Relaxed structures: amorphous SiO2/HfO2 with an oxide layer of 50% Ag and 50% C

Each slab has the added oxide between SiO2 below and HfO2 above. Learned potentials melted, quenched and relaxed it. DFT then relaxed only its middle, for up to 12 steps.

A slab (Ag4C4Hf24O106Si24), relaxed in r2SCAN:
162
Lattice="10.5 0 0 0 10.5 0 0 0 29" pbc="T T F"
O 0.8 4.905 5.047
O 2.121 7.28 5.03
O 3.674 9.359 5.336
O 4.831 1.484 5.44
O 0.813 2.128 5.392
O 10.127 7.461 5.402
O 3.021 3.514 5.507
Si 0.868 6.426 5.614
O 6.137 9.443 5.671
Si 1.425 3.586 5.795
O 0.05 10.174 5.805
Si 4.831 10.38 5.914
Si 3.241 7.932 6.002
Si 4.372 2.923 6.196
O 5.405 4.219 6.18
O 4.287 6.705 6.187
O 6.742 6.724 6.423
Si 9.913 8.779 6.355
Si 0.687 0.964 6.542
O 8.355 8.876 6.585
Si 6.857 8.357 6.667
Si 5.452 5.758 6.794
O 1.055 6.288 7.233
O 2.126 0.716 7.284
O 1.073 3.748 7.37
O 2.691 8.242 7.52
O 4.603 10.493 7.507
O 4.023 2.496 7.739
O 10.264 1.556 7.766
O 0.096 8.623 7.817
Si 3.498 0.993 8.137
Si 1.317 7.613 8.123
O 6.269 8.581 8.153
O 5.309 5.519 8.4
Si 0.381 2.865 8.525
O 9.705 3.507 9.506
O 3.377 0.589 9.645
O 1.577 2.615 9.623
O 1.651 7.345 9.645
Si 6.444 8.973 9.707
Si 5.04 4.925 9.883
O 4.549 3.35 10.091
O 7.723 8.084 10.206
O 6.85 10.489 10.181
O 4.928 8.898 10.386
O 3.953 5.896 10.57
O 6.397 5.042 10.753
Si 3.836 10.048 10.811
O 8.442 1.741 10.96
Si 9.316 3.072 11.057
Si 1.514 8.033 11.105
Si 1.651 3.131 11.175
O 10.421 8.028 11.244
O 2.392 9.412 11.206
O 1.794 4.72 11.344
Si 4.491 2.38 11.426
Si 8.83 8.218 11.446
Si 7.76 0.405 11.462
O 4.591 0.737 11.691
O 0.213 2.765 11.839
Si 2.966 5.721 11.845
O 8.859 9.802 11.8
O 2.942 2.528 11.952
O 8.383 4.044 11.96
Si 6.78 4.258 12.121
O 5.817 2.909 12.215
O 2.202 7.082 12.201
O 8.253 7.195 12.507
O 6.967 0.45 12.918
Ag 6.253 7.961 13.012
O 3.798 5.202 13.111
O 4.415 9.079 13.42
O 6.399 5.035 13.487
C 7.478 0.623 14.16
Ag 4.222 1.074 14.152
Si 4.937 5.074 14.298
O 7.949 1.739 14.423
O 0.014 4.928 14.36
Ag 8.396 6.77 14.516
C 4.108 8.68 14.589
C 0.823 4.203 14.765
O 0.365 9.633 14.813
O 3.061 8.048 14.898
O 7.377 10.133 14.948
O 1.636 3.465 15.148
O 4.626 3.711 15.084
O 4.998 6.31 15.288
C 0.44 8.623 15.38
O 4.94 8.922 15.599
O 0.477 7.603 15.94
Ag 8.335 2.909 16.148
O 3.681 1.488 16.22
O 7.856 6.907 16.473
Hf 7.014 8.778 16.544
Hf 3.878 7.249 16.814
Hf 3.888 3.441 16.958
O 3.034 5.464 17.116
O 2.885 8.973 17.432
O 8.57 9.319 17.554
O 8.703 4.317 17.679
O 5.73 7.318 17.688
Hf 3.909 0.254 17.75
O 5.66 4.332 17.755
O 5.746 9.796 17.887
Hf 7.239 5.714 17.984
O 2.125 3.436 18.076
O 4.441 2.097 18.553
O 2.233 0.534 18.841
O 1.044 7.089 18.958
Hf 2.233 5.457 19.059
O 7.382 2.153 19.243
O 3.637 7.17 19.151
O 10.337 1.838 19.262
O 7.657 7.189 19.301
Hf 9.013 3.263 19.412
Hf 2.088 8.749 19.356
Hf 8.951 8.753 19.407
Hf 5.767 3.223 19.514
Hf 5.619 8.448 19.473
Hf 1.66 2.285 19.588
O 0.516 4.381 19.933
O 7.305 4.638 19.923
O 4.023 9.65 19.933
O 3.823 4.459 19.983
O 0.271 9.525 19.96
O 7.292 9.636 20.022
O 2.1 3.212 21.577
O 5.598 3.213 21.579
O 9.099 3.208 21.581
O 2.1 8.46 21.593
O 5.598 8.461 21.593
O 9.099 8.457 21.592
O 2.1 0.486 21.781
O 5.603 0.486 21.783
O 9.1 0.48 21.786
O 2.099 5.738 21.778
O 5.605 5.738 21.783
O 9.102 5.736 21.779
Hf 0.35 4.623 22.063
Hf 3.851 4.626 22.063
Hf 7.352 4.624 22.067
Hf 0.351 9.871 22.077
Hf 3.85 9.873 22.077
Hf 7.349 9.871 22.079
Hf 2.101 1.962 23.163
Hf 5.601 1.962 23.164
Hf 9.101 1.957 23.165
Hf 2.101 7.205 23.172
Hf 5.602 7.207 23.174
Hf 9.102 7.204 23.172
O 0.353 3.252 23.534
O 3.847 3.254 23.534
O 7.346 3.25 23.536
O 0.351 8.499 23.548
O 3.849 8.499 23.548
O 0.351 0.814 23.595
O 3.851 0.815 23.593
O 7.351 0.812 23.599
O 0.35 6.058 23.594
O 3.85 6.059 23.593
O 7.356 6.057 23.597
O 7.346 8.498 23.55

A slab (Ag4C4Hf24O106Si24), relaxed in r2SCAN:
162
Lattice="10.5 0 0 0 10.5 0 0 0 29" pbc="T T F"
O 8.537 1.519 5.051
O 7.627 9.33 5.088
O 7.318 6.586 5.153
O 8.149 4.062 5.326
O 9.685 7.836 5.283
O 0.241 3.421 5.394
O 1.026 5.926 5.557
Si 9.214 2.897 5.71
O 5.529 4.662 5.698
Si 8.112 7.9 5.718
Si 7.677 0.293 5.782
O 2.837 4.144 5.945
Si 7.079 5.138 5.888
Si 0.442 7.311 6.136
O 6.146 0.677 6.215
Si 1.261 4.443 6.195
O 1.574 8.473 6.402
Si 4.309 4.074 6.624
O 4.557 2.524 6.936
O 8.451 0.153 7.2
O 9.367 2.627 7.308
O 7.882 7.853 7.338
Si 5.653 1.527 7.535
O 7.405 5.312 7.479
O 10.353 6.924 7.587
O 3.285 7.091 7.7
O 0.984 4.418 7.815
Si 2.449 8.462 7.785
Si 8.473 1.536 8.068
O 7.002 2.208 8.138
O 4.376 4.827 8.058
O 3.362 9.729 8.133
Si 7.291 6.694 8.328
O 5.745 7.101 8.476
Si 4.351 6.326 8.634
O 4.983 0.884 8.882
O 1.438 8.461 9.028
Si 0.188 7.446 9.086
Si 0.896 4.575 9.42
O 8.96 1.233 9.543
Si 4.159 10.142 9.467
O 7.861 6.372 9.794
O 9.552 8.334 9.802
O 0.677 6.132 9.869
O 10.062 3.853 9.992
O 3.956 6.356 10.165
O 2.167 4.026 10.294
O 5.183 9.195 10.291
O 0.669 0.796 10.812
O 3.044 10.056 10.793
Si 9.566 1.065 11.004
Si 7.708 6.265 11.416
Si 9.507 8.717 11.387
Si 9.764 3.942 11.598
Si 1.555 10.198 11.606
O 8.918 10.212 11.649
Si 4.455 6.327 11.702
O 6.108 6.142 11.786
O 0.616 8.854 11.801
O 9.338 2.386 11.935
O 8.527 4.945 11.903
Si 4.607 9.29 11.855
Si 2.253 4.141 11.951
O 8.517 7.58 12.028
O 0.655 4.414 12.332
O 3.456 5.201 12.325
O 4.135 7.805 12.301
O 2.663 2.76 12.682
O 5.103 10.343 12.827
O 2.025 0.236 13.02
Si 2.209 1.665 13.805
O 0.827 2.02 14.582
Ag 9.129 2.302 14.573
O 7.206 3.409 15.029
O 2.07 5.658 14.993
O 3.138 1.414 15.112
Ag 5.131 2.536 15.128
O 6.468 0.299 15.25
O 5.812 8.577 15.164
C 6.118 9.694 15.19
Ag 0.531 7.049 15.422
O 0.531 9.876 15.461
O 3.652 4.385 15.939
C 9.857 9.693 15.898
C 7.613 4.093 16.026
C 2.659 5.21 16.004
O 9.421 8.453 16.034
O 9.113 0.182 16.243
O 8.903 4.344 16.162
Hf 1.439 1.156 16.423
O 6.875 4.512 16.965
O 2.323 5.527 17.239
Ag 3.891 7.964 17.45
O 2.4 10.25 17.523
O 2.574 2.448 17.742
O 0.167 1.962 17.767
O 5.131 9.905 17.891
O 5.15 2.522 17.992
O 10.343 6.076 17.959
Hf 3.872 4.222 18.114
O 4.813 5.965 18.052
O 8.194 2.565 18.204
Hf 9.308 7.868 18.164
O 10.46 9.6 18.177
Hf 8.828 4.588 18.285
Hf 9.02 0.706 18.432
Hf 3.91 0.905 18.361
O 7.922 9.291 18.441
O 7.851 6.516 18.493
O 2.259 7.769 19.321
Hf 1.201 2.54 19.48
Hf 6.557 2.605 19.517
O 2.347 4.341 19.534
Hf 6.152 6.002 19.485
Hf 1.215 6.062 19.46
Hf 1.38 9.569 19.525
Hf 6.269 9.655 19.496
O 2.415 0.846 19.832
O 7.528 0.813 19.809
O 10.294 4.203 19.816
O 7.496 4.392 19.787
O 5.019 4.23 19.948
O 5.058 0.847 20.027
O 10.315 0.882 20.019
O 5.443 7.848 19.996
O 10.259 7.755 19.984
O 0.989 2.552 21.64
O 6.236 2.557 21.619
O 0.987 6.057 21.643
O 6.234 6.061 21.622
O 0.989 9.559 21.641
O 6.234 9.568 21.618
O 3.707 2.559 21.823
O 8.961 2.554 21.827
O 3.705 6.061 21.82
O 8.962 6.058 21.83
O 3.705 9.56 21.821
O 8.961 9.557 21.825
Hf 4.824 0.81 22.102
Hf 10.079 0.806 22.122
Hf 4.823 4.311 22.103
Hf 10.076 4.306 22.125
Hf 4.822 7.812 22.101
Hf 10.078 7.808 22.124
Hf 2.244 2.557 23.222
Hf 7.484 2.555 23.208
Hf 2.244 6.058 23.222
Hf 7.485 6.059 23.209
Hf 2.244 9.558 23.223
Hf 7.485 9.559 23.207
O 0.948 0.81 23.599
O 3.393 0.807 23.639
O 6.192 0.815 23.579
O 8.634 0.805 23.641
O 0.947 4.308 23.599
O 3.391 4.31 23.637
O 6.191 4.312 23.576
O 8.631 4.305 23.64
O 0.948 7.809 23.599
O 3.392 7.808 23.638
O 6.192 7.817 23.572
O 8.632 7.809 23.642

A slab (Ag4C4Hf24O106Si24), relaxed in r2SCAN:
162
Lattice="10.5 0 0 0 10.5 0 0 0 29" pbc="T T F"
O 0.289 7.352 5.084
O 8.168 8.371 5.083
O 7.539 0.433 5.243
O 5.524 9.154 5.214
O 8.546 5.795 5.292
O 2.95 8.216 5.289
O 7.878 3.098 5.618
Si 9.219 7.242 5.617
Si 7.068 9.426 5.684
O 3.415 0.221 5.945
Si 4.06 9.236 5.944
O 9.895 1.526 6.011
O 10.325 4.081 5.989
Si 1.636 7.568 6.011
Si 8.265 1.59 6.12
O 1.94 2.366 6.138
Si 8.732 4.411 6.111
Si 0.412 2.685 6.554
O 2.099 6.208 6.783
Si 2.875 1.327 6.989
O 9.375 7.399 7.235
O 1.203 8.597 7.2
O 7.112 9.356 7.316
O 4.313 8.902 7.495
O 4.19 2.051 7.634
O 7.849 1.303 7.698
O 8.316 4.594 7.655
O 9.588 9.929 7.948
Si 10.303 8.498 7.998
O 1.874 0.763 8.179
O 0.317 2.795 8.183
O 5.764 4.244 8.184
O 3.12 4.274 8.209
O 6.393 6.85 8.216
Si 2.657 5.803 8.258
Si 8.041 10.284 8.284
Si 6.998 5.295 8.448
Si 4.426 3.384 8.537
Si 5.035 7.824 8.535
O 3.954 6.67 8.714
Si 0.987 1.689 9.174
O 1.576 6.031 9.398
O 10.114 8.217 9.608
O 7.821 9.7 9.778
O 5.029 8.77 9.871
O 10.322 1.022 10.042
O 7.554 5.247 9.969
O 2.128 2.287 10.138
O 4.598 2.96 10.123
Si 8.932 8.77 10.622
O 2.317 9.438 10.739
O 10.143 5.548 10.831
Si 3.963 9.489 10.883
O 4.266 0.603 11.004
Si 3.48 2.04 10.975
Ag 6.782 2.664 10.95
Si 1.214 5.914 10.971
Si 8.585 5.788 11.109
O 8.316 7.399 11.293
Si 10.029 0.842 11.655
O 2.17 4.85 11.748
O 1.417 7.259 11.806
O 9.393 9.821 11.759
O 8.841 2.075 11.915
O 5.331 5.742 11.971
Si 2.2 8.611 12.219
O 8.315 4.705 12.321
O 3.897 8.595 12.262
O 3.132 2.61 12.431
O 0.745 1.088 12.581
O 0.291 3.653 12.725
Si 9.231 3.429 12.792
Si 1.925 3.668 12.879
C 4.937 5.992 13.036
O 5.97 2.213 13.378
O 1.607 9.126 13.578
C 5.341 1.448 13.997
O 4.554 6.216 14.106
O 8.84 3.147 14.336
O 2.182 3.82 14.448
O 4.726 0.682 14.6
Ag 0.876 0.39 14.72
O 8.048 9.775 14.951
C 8.371 8.666 15.121
C 8.041 3.413 15.338
O 8.68 7.548 15.254
Ag 1.719 8.111 15.389
O 7.772 4.598 15.659
O 7.606 2.377 15.92
Hf 1.479 3.295 16.259
O 0.277 1.671 16.358
O 0.105 4.732 16.453
O 2.892 2.018 17.002
Ag 3.958 6.683 17.062
O 1.846 7.079 17.153
Hf 7.565 5.35 17.672
O 6.085 6.716 17.676
O 9.673 9.332 17.665
O 5.734 0.723 17.806
O 6.094 3.752 17.828
Hf 7.238 1.957 17.902
Hf 0.27 0.455 17.986
O 2.109 4.401 17.973
Hf 0.57 5.871 17.999
O 2.152 9.982 17.969
Hf 3.807 0.816 18.234
O 8.717 3.775 18.22
O 9.054 6.603 18.225
O 8.933 1.206 18.658
O 0.742 2.151 19.242
Hf 9.372 8.411 19.342
O 3.912 2.436 19.457
O 0.667 7.453 19.498
O 3.962 7.834 19.451
Hf 5.864 7.331 19.587
Hf 2.239 8.79 19.623
Hf 2.195 3.535 19.712
Hf 5.496 3.685 19.712
Hf 9.384 2.907 19.817
O 6.865 5.422 19.844
O 7.365 8.572 19.772
O 7.207 2.586 19.922
O 0.324 4.617 19.979
O 0.305 9.989 19.983
O 3.59 10.379 20.046
O 3.857 4.912 20.075
O 9.074 1.45 21.623
O 2.075 1.455 21.624
O 5.571 1.452 21.623
O 2.067 6.703 21.619
O 5.574 6.701 21.62
O 9.076 6.7 21.621
O 2.072 4.177 21.814
O 5.574 4.175 21.814
O 9.074 4.172 21.81
O 2.074 9.429 21.815
O 5.573 9.425 21.812
O 9.074 9.425 21.812
Hf 0.325 0.045 22.106
Hf 3.824 0.046 22.107
Hf 7.324 0.043 22.105
Hf 0.323 5.295 22.103
Hf 3.823 5.293 22.102
Hf 7.325 5.292 22.103
Hf 2.073 2.709 23.207
Hf 5.573 2.708 23.206
Hf 9.074 2.708 23.205
Hf 2.072 7.957 23.203
Hf 5.573 7.958 23.202
Hf 9.074 7.957 23.203
O 0.324 1.417 23.578
O 3.824 1.418 23.579
O 7.323 1.416 23.575
O 0.321 3.859 23.632
O 3.823 3.859 23.632
O 7.325 3.858 23.633
O 0.323 6.666 23.576
O 3.819 6.668 23.57
O 7.325 6.666 23.573
O 0.322 9.108 23.633
O 3.824 9.108 23.632
O 7.323 9.107 23.632

A slab (Ag4C4Hf24O106Si24), relaxed in r2SCAN:
162
Lattice="10.5 0 0 0 10.5 0 0 0 30" pbc="T T F"
O 8.62 4.161 5.427
O 5.714 4.137 5.62
O 0.747 5.16 5.585
O 2.702 7.331 5.713
O 5.277 7.773 5.899
O 3.892 2.138 6.047
O 7.341 6.293 6.036
Si 7.195 4.681 6.098
Si 10.064 4.243 6.247
O 3.81 9.864 6.224
O 3.202 4.806 6.335
Si 2.022 5.938 6.302
Si 4.367 3.67 6.47
Si 3.845 8.242 6.467
O 0.061 2.708 6.596
O 7.486 8.92 6.685
Si 6.628 7.547 6.753
O 9.301 0.423 6.865
Si 3.911 0.792 7.005
Si 8.727 9.537 7.516
O 7.202 4.192 7.635
O 9.757 8.275 7.599
Si 9.943 1.676 7.72
O 9.688 4.899 7.698
O 1.394 6.51 7.685
O 2.667 0.768 8.016
O 5.21 1.019 8.001
O 4.679 3.568 8.059
O 3.847 7.892 8.071
O 6.277 7.185 8.32
Si 0.535 7.675 8.405
Si 8.517 4.153 8.555
O 1.433 8.998 8.649
O 8.979 2.593 8.672
O 0.371 0.977 8.852
Si 5.148 2.332 8.988
O 8.257 10.079 8.967
Si 1.675 0.043 9.053
Si 4.896 7.31 9.178
O 6.541 2.615 9.766
O 8.254 5.016 9.848
O 4.386 5.908 9.827
O 0.039 6.983 9.768
Ag 5.817 10.246 9.887
O 4.069 2.052 10.148
O 2.272 0.034 10.534
O 4.948 8.308 10.462
Si 8.495 10.085 10.611
O 2.004 5.612 10.938
O 10.055 9.784 10.899
O 8.03 1.052 11.198
Si 3.586 5.543 11.229
Si 0.605 6.384 11.17
O 7.563 8.943 11.242
Si 7.096 2.377 11.319
Si 8.424 5.155 11.454
Si 4.192 2.464 11.738
O 3.961 4.067 11.777
O 10.011 5.346 11.757
O 7.854 3.678 11.919
O 7.646 6.478 11.915
Si 2.529 0.033 12.137
O 0.868 7.699 12.076
Si 4.661 8.178 12.108
O 5.726 2.093 12.158
O 4.023 6.703 12.283
Si 0.042 9.08 12.316
O 3.65 9.392 12.435
O 3.129 1.51 12.5
Si 7.664 7.945 12.741
O 1.145 10.147 12.892
O 5.987 8.372 12.994
O 9.165 8.726 13.052
O 2.092 5.024 14.195
O 7.713 7.242 14.286
O 5.656 4.066 14.589
Ag 5.127 9.608 14.902
C 2.792 5.378 15.059
C 8.604 7.395 15.274
C 6.326 4.417 15.471
O 9.203 6.397 15.719
Ag 7.801 10.32 15.659
O 8.775 8.523 15.768
O 4.014 0.674 15.871
O 3.509 5.737 15.895
O 7.016 1.692 15.985
O 1.519 9.853 16.269
O 6.984 4.775 16.37
O 1.001 7.73 16.595
C 1.839 8.687 16.727
Ag 9.119 1.908 16.926
Hf 2.277 1.181 17
Hf 5.456 1.444 17.156
O 0.76 2.472 17.237
O 3.705 2.64 17.332
O 2.987 8.479 17.267
Hf 9.943 6.932 17.808
O 9.309 5.029 18.189
O 5.621 10.217 18.155
O 6.033 2.831 18.53
O 8.4 7.816 18.457
O 8.794 0.236 18.628
O 2.584 0.226 18.65
O 2.151 4.626 18.8
O 5.527 5.314 18.802
Hf 0.243 3.654 19.008
Hf 4.064 3.751 19.026
Hf 7.453 4.269 18.97
Hf 7.352 9.384 19.026
Hf 4.006 9.009 19.082
O 0.683 7.027 19.292
O 8.757 2.844 19.498
O 5.824 8.089 19.563
O 3.53 7.24 19.916
O 0.594 1.978 19.973
O 3.575 2.271 20.142
Hf 1.952 5.986 20.384
Hf 9.298 0.911 20.455
Hf 5.417 6.335 20.536
Hf 2.212 0.927 20.609
O 7.168 5.065 20.711
O 0.452 4.629 20.756
O 3.867 4.921 20.807
O 3.651 9.885 20.779
O 7.614 10.085 20.798
O 0.371 10.201 20.831
O 2.092 2.915 22.415
O 5.59 2.92 22.413
O 9.098 2.915 22.415
O 2.095 8.164 22.423
O 5.594 8.169 22.421
O 9.103 8.164 22.424
O 2.09 0.192 22.618
O 5.592 0.194 22.613
O 9.095 0.191 22.617
O 2.093 5.443 22.616
O 5.595 5.447 22.608
O 9.095 5.444 22.613
Hf 0.344 4.33 22.901
Hf 3.844 4.332 22.897
Hf 7.343 4.333 22.896
Hf 0.344 9.579 22.909
Hf 3.841 9.581 22.905
Hf 7.342 9.582 22.905
Hf 2.091 1.67 24.003
Hf 5.591 1.67 23.997
Hf 9.093 1.667 24.001
Hf 2.095 6.915 24.007
Hf 5.596 6.917 24.003
Hf 9.097 6.914 24.006
O 0.341 0.522 24.431
O 3.842 0.524 24.427
O 7.34 0.524 24.425
O 0.342 2.963 24.377
O 3.841 2.965 24.372
O 7.34 2.964 24.367
O 0.343 5.769 24.429
O 3.848 5.77 24.425
O 7.344 5.77 24.424
O 0.347 8.211 24.386
O 3.843 8.213 24.379
O 7.346 8.212 24.377

A slab (Ag4C4Hf24O106Si24), relaxed in r2SCAN:
162
Lattice="10.5 0 0 0 10.5 0 0 0 29" pbc="T T F"
O 6.755 5.609 5.069
O 3.919 6.022 5.059
O 9.316 6.219 5.076
O 10.026 8.776 5.075
O 8.464 3.611 5.243
O 1.366 6.71 5.242
O 8.96 0.891 5.458
Si 8.218 5.173 5.642
Si 10.4 7.28 5.643
Si 5.292 5.45 5.742
O 2.693 2.35 5.756
O 5.055 3.831 5.81
O 0.951 0.298 5.923
Si 9.948 10.167 5.926
Si 2.692 6.386 6.093
Si 8.991 2.382 6.162
Si 4.161 2.634 6.428
O 0.071 2.704 6.435
O 4.995 1.237 6.45
Si 1.38 1.749 6.521
O 3.12 7.67 6.987
O 5.401 6.365 7.109
O 5.299 9.043 7.062
O 2.547 5.173 7.186
O 8.339 5.241 7.261
O 10.437 7.407 7.274
O 9.418 9.768 7.424
O 8.08 2.36 7.516
Si 5.199 0.071 7.576
Si 4.609 7.704 7.644
O 3.86 3.095 7.95
O 1.715 1.569 8.085
O 6.625 0.3 8.284
Si 9.597 8.398 8.274
Si 3.162 4.442 8.514
O 8.208 7.57 8.543
O 3.906 0.121 8.555
Si 8.342 5.941 8.702
Si 7.506 1.547 8.794
Si 2.715 0.989 9.2
O 4.369 5.16 9.317
O 4.507 7.705 9.277
O 7.131 5.299 9.548
O 1.979 4.336 9.618
O 9.68 5.703 9.623
O 8.758 1.083 9.701
O 10.342 8.706 9.666
O 6.5 2.341 9.809
O 1.776 0.135 10.183
O 3.354 2.089 10.188
Si 4.38 6.448 10.309
O 2.976 6.271 11.147
Si 2.127 4.852 11.165
Si 6.865 5.31 11.153
Si 8.891 0.84 11.301
Si 9.793 5.819 11.253
O 5.667 6.413 11.316
Si 10.124 8.786 11.281
Si 6.37 2.401 11.437
O 8.823 9.733 11.566
Si 1.258 0.439 11.688
O 10.385 1.336 11.729
O 0.61 4.998 11.728
Si 3.457 2.248 11.784
O 6.297 3.961 11.795
O 8.329 5.44 11.841
O 9.98 7.308 11.817
O 7.668 1.617 12.035
O 4.995 1.856 12.122
O 2.962 3.775 12.073
O 0.842 9.444 12.143
O 2.43 1.203 12.506
O 4.313 8.849 12.635
C 4.621 8.464 13.679
O 9.366 6.23 14.521
C 8.321 5.512 14.616
O 7.142 6.069 14.642
O 8.455 4.236 14.691
O 4.918 8.083 14.74
Ag 8.837 8.256 14.724
O 7.911 10.05 15.201
Ag 0.103 4.236 15.403
Ag 6.76 3.129 15.511
O 4.549 5.478 16.277
O 1.557 9.391 16.343
C 7.287 10.107 16.29
O 5.006 2.302 16.45
Hf 6.107 6.57 16.43
O 1.836 4.563 16.567
O 7.106 0.734 16.862
Hf 3.76 3.736 16.928
O 6.802 9 16.866
C 2.108 8.629 17.02
O 7.169 5.223 17.233
O 2.682 7.814 17.625
O 2.631 2.685 18.301
Hf 6.084 1.732 18.43
Hf 1.039 5.004 18.361
O 10.434 6.623 18.389
O 5.805 7.056 18.433
O 4.919 0.039 18.506
O 10.108 0.304 18.539
O 4.997 3.68 18.563
O 10.435 3.362 18.653
Hf 6.265 9.013 19.021
Hf 1.139 1.492 19.124
O 7.444 3.142 19.232
Hf 6.439 5.119 19.156
O 2.202 10.298 19.154
O 2.676 5.102 19.43
O 7.274 0.329 19.489
O 8.095 8.416 19.64
Hf 9.521 7.008 20.109
Ag 3.389 7.154 20.108
Hf 9.133 10.284 20.094
Hf 3.759 0.172 20.223
Hf 3.674 3.497 20.219
Hf 9.158 3.609 20.205
O 8.085 5.476 20.154
O 5.054 1.838 20.425
O 0.019 5.176 20.639
O 5.016 8.949 20.598
O 10.116 1.731 20.667
O 2.448 1.865 20.692
O 5.136 5.033 20.7
O 10.412 8.74 20.701
O 3.911 0.001 22.32
O 9.161 0.006 22.318
O 3.915 3.502 22.321
O 9.164 3.507 22.319
O 3.917 7.007 22.323
O 9.168 6.999 22.321
O 1.186 0.001 22.514
O 6.436 0.002 22.517
O 1.19 3.502 22.516
O 6.44 3.503 22.515
O 1.195 7.001 22.514
O 6.442 7 22.516
Hf 0.072 1.752 22.801
Hf 5.322 1.752 22.804
Hf 0.074 5.252 22.805
Hf 5.325 5.251 22.805
Hf 0.075 8.749 22.801
Hf 5.323 8.75 22.805
Hf 2.657 0 23.903
Hf 7.907 0.002 23.902
Hf 2.657 3.499 23.904
Hf 7.909 3.502 23.904
Hf 2.661 7 23.906
Hf 7.911 7 23.904
O 1.508 1.749 24.33
O 3.949 1.751 24.273
O 6.759 1.753 24.331
O 9.199 1.754 24.27
O 3.952 5.249 24.274
O 1.511 5.251 24.334
O 6.762 5.251 24.333
O 9.203 5.251 24.276
O 1.51 8.749 24.33
O 6.761 8.75 24.331
O 3.952 8.752 24.278
O 9.201 8.753 24.269

A slab (Ag4C4Hf24O106Si24), relaxed in r2SCAN:
162
Lattice="10.5 0 0 0 10.5 0 0 0 30" pbc="T T F"
O 10.116 6.56 5.541
O 10.09 9.16 5.472
O 9.346 1.275 5.556
O 9.196 4.045 5.687
O 2.081 8.043 5.781
Si 0.441 7.893 6.053
O 7.469 5.895 6.222
Si 9.2 10.285 6.248
Si 9.087 5.543 6.333
O 7.614 9.796 6.344
O 4.703 9.292 6.372
O 5.853 1.203 6.538
Si 9.341 2.633 6.477
O 4.55 5.86 6.528
Si 3.198 8.731 6.853
Si 6.062 10.117 6.883
O 5.995 3.833 6.999
Si 6.083 5.442 6.995
O 0.166 2.857 7.379
O 2.293 9.936 7.448
Si 6.465 2.39 7.481
O 8.076 2.392 7.456
Si 3.392 6.002 7.729
O 0.282 7.858 7.695
O 10.027 10.475 7.653
O 1.754 5.787 7.796
O 9.614 5.577 7.909
O 3.493 7.612 8.006
Si 1.002 10.329 8.347
O 6.267 6.156 8.438
Si 0.398 6.431 8.505
O 6.15 9.936 8.5
O 3.85 4.76 8.699
O 1.461 1.271 8.928
Si 0.568 2.601 8.921
O 6.029 2.026 8.999
O 1.498 3.748 9.559
Si 6.243 0.557 9.677
O 0.784 9.46 9.675
O 9.722 2.379 9.78
Si 3.015 4.16 9.957
Si 6.37 6.06 10.023
O 0.363 6.591 10.146
O 7.744 0.51 10.326
O 6.435 4.489 10.487
O 7.754 6.677 10.605
O 5.023 0.317 10.689
O 5.222 6.988 10.74
O 3.742 2.967 10.774
Si 8.936 1.484 10.877
O 2.968 5.446 10.912
Si 0.868 9.952 11.205
O 10.128 0.518 11.544
O 2.378 10.474 11.479
O 8.14 2.621 11.742
Si 0.352 7.011 11.775
Si 3.955 0.015 11.874
Si 7.016 3.792 11.864
O 0.727 8.566 12.007
Si 7.875 6.558 12.23
Si 5.095 7.564 12.274
Si 4.143 2.877 12.364
O 4.476 9.065 12.429
Si 2.883 5.54 12.516
O 9.403 6.926 12.51
O 5.705 3.216 12.607
O 7.644 5.022 12.716
O 1.365 6.098 12.69
O 3.982 1.332 12.853
O 6.637 7.455 12.861
O 4.038 6.566 13.03
O 3.204 4.029 13.096
O 7.892 0.695 14.46
Ag 9.545 9.81 14.469
O 0.54 8.325 14.899
C 7.393 0.911 15.591
O 6.177 0.659 15.889
C 0.528 7.743 15.994
O 3.485 1.886 16.405
O 10.128 6.959 16.465
O 8.201 1.391 16.57
O 5.992 6.779 16.736
O 7.405 4.912 16.828
C 6.713 5.853 16.806
O 0.475 0.04 16.937
O 1.526 7.935 16.886
O 7.72 9.235 17.039
O 4.026 9.214 17.061
C 3.875 2.602 17.234
Hf 5.891 9.767 17.51
Hf 2.248 9.92 17.648
Hf 9.178 10.386 17.686
O 4.253 3.378 18.024
Ag 3.865 7.134 18.271
Ag 7.878 2.91 18.378
Hf 0.324 7.072 18.534
O 6.06 0.775 18.683
O 9.573 8.663 18.787
O 2.759 0.87 18.91
O 9.494 5.703 18.906
O 1.981 5.933 19.063
O 1.788 9.04 19.359
O 5.761 8.883 19.518
O 9.053 0.507 19.606
Ag 1.684 3.683 19.561
O 5.622 5.808 19.635
O 8.992 3.375 20.309
Hf 2.108 0.166 20.635
Hf 5.773 0.387 20.616
O 5.809 2.363 20.602
O 0.992 1.913 20.651
O 0.167 7.303 20.726
Hf 9.181 8.898 20.713
Hf 9.172 5.496 20.819
Hf 5.779 7.385 20.796
Hf 5.534 4.216 20.89
O 7.9 7.346 20.896
Hf 2.183 6.337 21.036
Hf 9.621 1.715 21.068
O 3.789 7.468 21.13
O 3.683 4.746 21.443
O 7.461 10.066 21.447
O 3.959 10.36 21.378
O 7.302 4.831 21.53
O 0.503 4.891 21.494
O 0.226 10.073 21.476
O 2.136 0.926 23.089
O 5.648 0.921 23.093
O 9.148 0.926 23.091
O 2.131 6.174 23.086
O 5.647 6.171 23.088
O 9.135 6.176 23.089
O 5.639 3.645 23.277
O 9.137 3.649 23.282
O 2.136 3.65 23.28
O 2.142 8.901 23.276
O 5.644 8.898 23.281
O 9.143 8.899 23.286
Hf 0.386 4.769 23.57
Hf 3.888 4.764 23.567
Hf 7.388 4.768 23.572
Hf 0.392 10.021 23.573
Hf 3.893 10.017 23.573
Hf 7.395 10.016 23.575
Hf 2.137 2.184 24.671
Hf 5.64 2.183 24.672
Hf 9.14 2.183 24.672
Hf 2.139 7.434 24.666
Hf 5.642 7.43 24.669
Hf 9.141 7.431 24.674
O 0.393 0.892 25.047
O 3.89 0.892 25.04
O 7.396 0.893 25.044
O 0.386 6.142 25.042
O 3.889 6.141 25.032
O 7.39 6.141 25.045
O 0.387 3.335 25.099
O 3.889 3.333 25.097
O 7.386 3.334 25.101
O 0.395 8.584 25.099
O 3.89 8.581 25.098
O 7.39 8.583 25.103
